Relaxed structures from a DFT study of S on As's site at the extrinsic stacking fault on (111) in GaAs (F-43m)

They can include metastable forms, forms that only their symmetry keeps from distorting, and reference structures, such as a clean host or a free molecule. Many lattices were held, and may come from another functional. Learned potentials proposed many of the starting structures, and made any amorphous part.

A periodic cell with the fault and a point defect at one site (83 As, 84 Ga and 1 S atoms, charge +1), relaxed in r2SCAN:
168
Lattice="12.0318 -6.9465 0 0 13.8931 0 0 0 22.9622" pbc="T T T"
As 6.014 -3.473 2.437
As 10.023 -3.47 2.442
As 0.02 0.011 2.435
As 3.993 0.012 2.434
As 8.021 0.004 2.437
As 2.007 3.452 2.435
As 6.022 3.477 2.441
As 10.032 3.473 2.437
As -0.001 6.945 2.437
As 4.014 6.945 2.437
As 8.024 6.95 2.438
As 2.007 10.414 2.442
Ga 6.017 -1.157 3.247
Ga 2.007 5.789 3.247
Ga 10.028 5.789 3.247
Ga 8.02 -4.629 3.263
Ga 12.023 -4.624 3.266
Ga 10.026 -1.155 3.262
Ga 4.023 2.322 3.266
Ga 8.026 2.317 3.262
Ga 6.02 5.792 3.262
Ga 0.001 9.259 3.263
Ga 4.013 9.259 3.263
Ga 2.007 12.723 3.267
As 8.021 -4.63 5.713
As 2.007 -1.158 5.714
As 6.011 -1.154 5.702
As 10.026 -1.157 5.712
As 0.001 2.316 5.714
As 4.012 2.316 5.714
As 8.025 2.317 5.712
As 2.007 5.782 5.702
As 6.02 5.79 5.712
As 10.035 5.793 5.702
As 0.002 9.26 5.713
As 4.013 9.26 5.713
Ga 10.027 -5.788 6.536
Ga 4.013 -2.317 6.536
Ga 8.019 -2.312 6.532
Ga 2.007 1.158 6.538
Ga 6.02 1.159 6.536
Ga 10.028 1.158 6.54
Ga 0 4.632 6.536
Ga 4.014 4.633 6.536
Ga 8.028 4.634 6.532
Ga 2.008 8.1 6.532
Ga 6.018 8.104 6.54
Ga 0.002 11.576 6.536
As 10.027 -5.79 9.003
As 4.011 -2.317 9.004
As 8.019 -2.315 9.001
As 2.006 1.157 9.005
As 6.017 1.157 9.003
As 10.027 1.156 9.007
As 0 4.63 9.003
As 4.012 4.63 9.003
As 8.025 4.631 9
As 2.006 8.1 9.001
As 6.017 8.103 9.007
As 0.001 11.576 9.003
Ga 8.022 -4.63 9.823
Ga 6.015 -1.158 9.824
Ga 10.025 -1.161 9.823
Ga -0.001 2.315 9.822
Ga 4.011 2.315 9.822
Ga 8.022 2.316 9.822
Ga 2.006 5.786 9.823
Ga 6.018 5.786 9.822
Ga 10.028 5.788 9.824
Ga 0.002 9.26 9.822
Ga 4.009 9.26 9.823
Ga 2.006 12.734 9.822
As 8.023 -4.631 12.278
As 6.015 -1.159 12.278
As 10.026 -1.162 12.277
As 0 2.313 12.276
As 4.01 2.314 12.276
As 8.019 2.315 12.277
As 2.005 5.786 12.277
As 6.016 5.785 12.277
As 10.027 5.787 12.277
As 0.002 9.261 12.277
As 4.009 9.261 12.277
As 2.005 12.734 12.276
Ga 10.029 -3.477 13.103
Ga 0.001 -0.001 13.097
Ga 4.009 -0.001 13.097
Ga 8.021 -0.002 13.095
Ga 2.005 3.47 13.096
Ga 6.013 3.47 13.103
Ga 10.026 3.471 13.095
Ga -0.001 6.945 13.095
Ga 4.011 6.945 13.095
Ga 8.02 6.945 13.095
Ga 2.005 10.421 13.103
Ga 6.016 10.417 13.096
As 10.033 -3.479 15.58
As 4.012 -0.003 15.572
As 8.023 -0.003 15.568
As 2.005 3.474 15.571
As 6.009 3.468 15.579
As 10.025 3.47 15.567
As 0 6.947 15.567
As 4.01 6.947 15.567
As 8.02 6.943 15.568
As 12.03 6.944 15.572
As 2.005 10.425 15.58
As 6.018 10.417 15.568
Ga 6.02 -1.162 16.383
Ga 10.029 -1.159 16.385
Ga 2.006 -1.148 16.392
Ga 0.011 2.308 16.392
Ga 4.001 2.308 16.392
Ga 8.021 2.312 16.385
Ga 12.03 2.315 16.385
Ga 2.005 5.792 16.382
Ga 6.014 5.787 16.385
Ga 10.023 5.785 16.383
Ga 4.013 9.262 16.385
Ga 8.022 9.258 16.386
As 6.023 -1.162 18.842
As 10.027 -1.157 18.844
As 8.023 2.314 18.844
As 2.005 5.795 18.841
As 6.017 5.789 18.844
As 10.021 5.784 18.842
As 0 9.26 18.844
As 4.013 9.259 18.844
As 8.02 9.26 18.845
As 12.029 -4.63 18.869
As 4.016 2.317 18.867
As 2.006 12.729 18.868
Ga 2.008 1.156 19.635
Ga 4.024 -2.321 19.656
Ga 8.027 -2.319 19.662
Ga 6.026 1.148 19.656
Ga 10.027 1.157 19.664
Ga 0.003 4.642 19.656
Ga 4.008 4.642 19.655
Ga 8.018 4.627 19.662
Ga 12.021 4.626 19.656
Ga 2.007 8.109 19.662
Ga 6.017 8.102 19.664
Ga 10.018 8.095 19.656
As 10.041 -5.776 22.113
As 8.02 -2.314 22.12
As 12.028 -2.333 22.113
S 2.008 1.157 22.124
As 6.005 1.171 22.112
As 10.027 1.158 22.121
As 4.018 4.614 22.111
As 8.025 4.633 22.119
As 2.007 8.101 22.119
As 6.017 8.104 22.122
As 0.019 11.581 22.112
As 3.994 11.581 22.113
Ga 6.016 -3.467 22.949
Ga 8.016 -0.002 22.949
Ga 10.03 3.479 22.95
Ga 0.005 6.943 22.949
Ga 4.007 6.942 22.95
Ga 10.019 -3.468 22.956
Ga 4.038 -0.015 22.954
Ga 2.008 3.505 22.956
Ga 6.026 3.479 22.955
Ga 8.029 6.945 22.95
Ga 12.006 6.93 22.955
Ga 2.007 10.409 22.956
